Relaxed surfaces of Rh2CoZn (Fm-3m)

Miller indices refer to the conventional cell with roughly a = 5.9 Å. A slab's termination, or an adsorbate's site, needn't be the most stable one. Unless it was free, the lattice is the bulk crystal's, which may come from another functional.

A (110) slab (4 Co, 8 Rh and 4 Zn atoms, net moment 14.7 μB), relaxed in RPBE:
16
Lattice="4.2694 0 0 0 6.0379 0 0 0 20.7441" pbc="T T F"
Zn 0 3.019 6.932
Co 0 0 7.22
Rh 2.135 1.5 7.294
Rh 2.135 4.538 7.294
Rh 0 1.531 9.24
Rh 0 4.507 9.24
Co 2.135 3.019 9.339
Zn 2.135 0 9.377
Co 0 0 11.406
Zn 0 3.019 11.367
Rh 2.135 1.488 11.504
Rh 2.135 4.55 11.504
Rh 0 1.519 13.451
Co 2.135 3.019 13.524
Rh 0 4.519 13.451
Zn 2.135 0 13.812

A (110) slab with O added as an adsorbate (8 Co, 1 O, 16 Rh and 8 Zn atoms, net moment 28.3 μB), relaxed in RPBE with the first 16 atoms held:
33
Lattice="4.2694 6.0379 0 -4.2694 6.0379 0 0 0 20.7441" pbc="T T F"
Zn 0 3.019 5.682
Zn 0 9.057 5.682
Co 0 0 5.97
Rh -2.135 4.538 6.044
Rh 2.135 4.538 6.044
Co 0 6.038 5.97
Rh -2.135 7.537 6.044
Rh 2.135 7.537 6.044
Rh 0 1.531 7.99
Rh 0 4.507 7.99
Rh 0 7.569 7.99
Rh 0 10.545 7.99
Co -2.135 3.019 8.089
Co 2.135 3.019 8.089
Zn -2.135 6.038 8.127
Zn 2.135 6.038 8.127
Zn 0.075 3.018 10.121
Co -4.18 6.024 10.102
Co 0.089 6.052 10.101
Zn 0.078 9.057 10.118
Rh 2.187 4.543 10.263
Rh -2.023 4.556 10.259
Rh -2.081 7.532 10.263
Rh 2.246 7.518 10.259
Rh 0.053 7.502 12.162
Rh 0.053 10.613 12.163
Rh 0.057 1.562 12.281
Rh 0.057 4.475 12.28
Co 2.088 9.057 12.258
Co -1.965 9.058 12.364
Zn -2.063 6.001 12.537
Zn 2.206 6.075 12.538
O 0.823 3.018 13.462

A (110) slab with O added as an adsorbate (8 Co, 1 O, 16 Rh and 8 Zn atoms, net moment 29.2 μB), relaxed in RPBE with the first 16 atoms held:
33
Lattice="4.2694 6.0379 0 -4.2694 6.0379 0 0 0 20.7441" pbc="T T F"
Zn 0 3.019 5.682
Zn 0 9.057 5.682
Co 0 0 5.97
Rh -2.135 4.538 6.044
Rh 2.135 4.538 6.044
Co 0 6.038 5.97
Rh -2.135 7.537 6.044
Rh 2.135 7.537 6.044
Rh 0 1.531 7.99
Rh 0 4.507 7.99
Rh 0 7.569 7.99
Rh 0 10.545 7.99
Co -2.135 3.019 8.089
Co 2.135 3.019 8.089
Zn -2.135 6.038 8.127
Zn 2.135 6.038 8.127
Zn 0 3.04 10.126
Zn 0.027 9.062 10.098
Co 0.001 12.072 10.116
Co 0.013 6.022 10.154
Rh -2.116 7.553 10.25
Rh 2.153 4.531 10.259
Rh -2.117 4.572 10.261
Rh 2.153 7.512 10.253
Rh 0.043 1.485 12.171
Rh -0.024 4.511 12.25
Rh 0.022 7.595 12.174
Rh 0.109 10.569 12.167
Co -2.078 2.984 12.273
Co -2.081 8.991 12.414
Zn -2.083 6.07 12.557
Zn 2.189 6.11 12.623
O 1.614 4.313 13.477

A (110) slab with O added as an adsorbate (8 Co, 1 O, 16 Rh and 8 Zn atoms, net moment 29.7 μB), relaxed in RPBE with the first 16 atoms held:
33
Lattice="4.2694 6.0379 0 -4.2694 6.0379 0 0 0 20.7441" pbc="T T F"
Zn 0 3.019 5.682
Zn 0 9.057 5.682
Co 0 0 5.97
Rh -2.135 4.538 6.044
Rh 2.135 4.538 6.044
Co 0 6.038 5.97
Rh -2.135 7.537 6.044
Rh 2.135 7.537 6.044
Rh 0 1.531 7.99
Rh 0 4.507 7.99
Rh 0 7.569 7.99
Rh 0 10.545 7.99
Co -2.135 3.019 8.089
Co 2.135 3.019 8.089
Zn -2.135 6.038 8.127
Zn 2.135 6.038 8.127
Zn 0.019 3.042 10.115
Co -4.254 6.023 10.144
Co -0.015 6.023 10.144
Zn -0.019 9.08 10.115
Rh -2.135 4.526 10.24
Rh 2.135 7.549 10.228
Rh 2.135 4.582 10.28
Rh -2.135 7.519 10.252
Rh -0.019 1.536 12.167
Rh 0.005 4.536 12.223
Rh 0.019 7.574 12.167
Rh -0.005 10.574 12.223
Co -2.135 9.053 12.28
Co 2.135 8.934 12.38
Zn 2.135 6.048 12.543
Zn -2.135 6.211 12.638
O -2.135 4.365 13.414

A (110) slab (8 Co, 16 Rh and 8 Zn atoms, net moment 29.5 μB), relaxed in RPBE with the first 16 atoms held:
32
Lattice="4.2694 6.0379 0 -4.2694 6.0379 0 0 0 20.7441" pbc="T T F"
Zn 0 3.019 5.682
Zn 0 9.057 5.682
Co 0 0 5.97
Rh -2.135 4.538 6.044
Rh 2.135 4.538 6.044
Co 0 6.038 5.97
Rh -2.135 7.537 6.044
Rh 2.135 7.537 6.044
Rh 0 1.531 7.99
Rh 0 4.507 7.99
Rh 0 7.569 7.99
Rh 0 10.545 7.99
Co -2.135 3.019 8.089
Co 2.135 3.019 8.089
Zn -2.135 6.038 8.127
Zn 2.135 6.038 8.127
Zn 0.039 3.018 10.119
Co -4.229 6.035 10.149
Co 0.04 6.041 10.149
Zn 0.039 9.057 10.117
Rh -2.096 4.549 10.253
Rh 2.17 4.549 10.255
Rh -2.099 7.526 10.256
Rh 2.173 7.525 10.253
Rh 0.032 1.516 12.203
Rh 0.032 4.521 12.201
Rh 0.033 7.555 12.196
Rh 0.034 10.56 12.196
Co -2.101 3.019 12.271
Co -2.105 9.058 12.276
Zn -2.102 6.039 12.563
Zn 2.167 6.036 12.564
